Relaxed surfaces of Gd2TiO5 (Pnma)

Miller indices refer to the conventional cell with roughly a = 10.5 Å, b = 3.7 Å, c = 11.3 Å. A slab's termination, or an adsorbate's site, needn't be the most stable one. Unless it was free, the lattice is the bulk crystal's, which may come from another functional.

A (110) slab (24 Gd, 60 O and 12 Ti atoms), relaxed in r2SCAN:
96
Lattice="11.134 0 0 0 11.3362 0 0 0 26.0056" pbc="T T F"
O 0.889 4.484 7.92
O 0.792 9.71 7.933
O 3.019 0.419 8.274
Gd 2.065 2.569 8.278
O 8.859 2.915 8.427
Gd 2.269 6.241 8.373
O 3.308 8.363 8.374
Ti 2.433 10.001 8.462
O 8.961 6.984 8.594
O 9.13 11.009 8.606
O 3.539 4.29 8.68
Ti 9.639 1.382 9.031
Gd 10.119 5.018 9.02
Gd 10.259 8.802 9.083
O 0.226 1.81 9.417
O 0.447 6.857 9.536
O 6.003 7.341 9.602
O 5.934 1.206 9.832
Gd 7.062 3.105 9.967
Ti 7.667 7.018 9.994
Gd 7.301 10.779 10.127
O 8.09 5.144 10.251
O 2.617 10.032 10.324
O 2.703 2.564 10.365
O 3.054 6.139 10.435
O 8.393 8.779 10.398
O 8.665 1.386 10.588
Ti 3.56 4.285 10.557
Gd 4.187 8.213 10.649
Gd 3.955 0.621 10.711
O 5.178 3.908 11.182
O 10.745 4.488 11.193
O 10.918 9.519 11.261
O 5.336 10.124 11.254
Gd 0.774 2.507 11.682
Gd 1.065 6.309 11.757
Ti 1.397 9.953 11.896
O 1.836 0.451 12.026
O 7.675 6.98 12.043
O 7.647 3.057 12.147
O 2.264 8.289 12.12
O 2.315 4.315 12.164
O 8.009 10.89 12.261
Gd 8.873 5.027 12.511
Ti 8.444 1.384 12.577
Gd 9.111 8.782 12.611
O 4.747 7.454 12.87
O 4.503 1.162 12.951
O 10.066 1.786 13.135
O 10.309 6.83 13.055
Gd 5.702 3.114 13.395
Ti 6.368 7.052 13.429
Gd 5.94 10.695 13.495
O 6.804 5.222 13.744
O 1.364 9.983 13.842
O 1.414 2.621 13.885
O 7.166 8.725 13.859
O 7.137 1.312 13.963
O 1.843 6.119 13.979
Ti 2.282 4.284 14.11
Gd 2.613 0.641 14.248
Gd 2.905 8.176 14.324
O 3.895 3.851 14.744
O 9.477 4.456 14.752
O 9.635 9.577 14.824
O 4.068 10.156 14.813
Gd 10.858 6.289 15.294
Gd 10.626 2.545 15.356
O 6.148 7.054 15.417
Ti 0.119 9.953 15.449
O 0.624 0.471 15.571
O 6.42 3.111 15.608
O 0.976 8.232 15.64
O 1.062 4.364 15.682
O 6.723 10.812 15.755
Gd 7.512 5.111 15.879
Ti 7.146 1.35 16.011
Gd 7.751 8.773 16.039
O 8.878 6.874 16.174
O 8.81 1.673 16.403
O 3.232 1.189 16.47
O 3.452 7.479 16.589
Gd 4.553 3.134 16.922
Ti 5.174 7.05 16.975
Gd 4.694 10.686 16.985
O 0.14 9.958 17.326
O 5.852 1.316 17.411
O 5.683 5.341 17.4
Ti 1.246 4.333 17.543
Gd 1.41 0.573 17.632
O 0.37 2.695 17.632
O 5.954 8.583 17.579
O 0.659 6.087 17.732
Gd 1.614 8.237 17.728
O 2.887 4.042 18.073
O 2.79 10.153 18.086

A (010) slab (24 Gd, 60 O and 12 Ti atoms), relaxed in r2SCAN:
96
Lattice="10.4857 0 0 0 11.3362 0 0 0 26.6116" pbc="T T F"
O 7.796 2.977 7.576
O 8.19 10.946 7.601
O 10.42 1.793 7.83
O 7.729 6.997 7.756
Ti 8.717 1.387 7.881
Gd 8.992 5.082 7.896
O 10.437 6.857 7.922
Gd 9.174 8.735 7.871
O 2.307 0.365 9.436
O 2.622 8.435 9.374
O 2.675 4.308 9.517
Gd 1.417 6.325 9.545
Ti 7.045 7.011 9.546
O 8.148 1.349 9.65
Gd 1.208 2.499 9.556
Gd 6.499 3.071 9.601
O 10.353 4.474 9.58
O 7.579 5.146 9.58
O 7.873 8.771 9.615
O 0.001 9.581 9.581
O 5.354 7.265 9.72
Gd 6.767 10.788 9.691
O 5.385 1.194 9.841
Ti 1.763 9.988 9.757
O 5.131 3.9 11.325
Ti 3.385 4.296 11.253
Gd 4.035 8.185 11.309
Gd 3.832 0.637 11.373
O 2.547 2.577 11.426
O 7.797 3.049 11.45
O 2.888 6.143 11.39
O 0.12 6.851 11.401
O 7.784 6.988 11.424
O 5.322 10.126 11.421
O 10.414 1.791 11.463
Gd 9.072 5.03 11.48
Gd 9.313 8.793 11.487
O 2.384 10.002 11.489
O 8.155 10.89 11.465
Ti 8.691 1.382 11.572
Ti 7.067 7.035 13.219
O 5.341 7.442 13.235
O 2.323 0.461 13.317
O 5.178 1.171 13.304
Gd 1.19 2.525 13.316
Gd 6.433 3.143 13.296
O 2.813 4.331 13.254
O 10.421 4.498 13.307
O 7.566 5.208 13.295
Gd 1.452 6.307 13.269
O 2.702 8.284 13.292
O 7.944 8.72 13.32
Gd 6.695 10.697 13.343
O 8.056 1.337 13.358
O 0.098 9.562 13.377
Ti 1.824 9.969 13.392
Ti 3.448 4.286 15.039
Gd 3.829 0.638 15.131
O 5.171 3.877 15.149
O 2.912 6.115 15.147
O 7.627 7.002 15.123
Gd 4.07 8.211 15.124
O 2.554 2.619 15.162
O 7.79 3.091 15.186
Gd 9.075 5.031 15.238
O 0.079 6.879 15.19
O 2.542 10.016 15.188
O 5.364 10.153 15.211
O 8.131 10.861 15.221
O 10.373 1.768 15.287
Gd 9.278 8.819 15.303
Ti 8.628 1.372 15.359
O 0.142 4.474 16.771
Gd 1.524 6.216 16.921
Ti 7.006 7.017 16.855
O 0.111 9.739 16.892
O 2.336 0.522 17.032
O 5.11 1.194 17.032
Gd 1.256 2.597 17.01
O 2.905 4.319 16.962
O 5.244 7.423 17.031
O 2.63 8.233 16.996
O 7.918 1.36 17.094
Gd 6.451 3.169 17.055
Ti 1.802 9.994 17.066
Gd 6.66 10.679 17.067
O 7.55 5.303 17.176
O 7.865 8.569 17.237
Gd 3.749 0.586 18.716
Ti 3.474 4.281 18.731
Gd 3.93 8.269 18.741
O 5.194 10.148 18.69
O 5.176 3.874 18.781
O 2.486 10.008 18.855
O 2.553 2.691 19.035
O 2.947 6.058 19.01
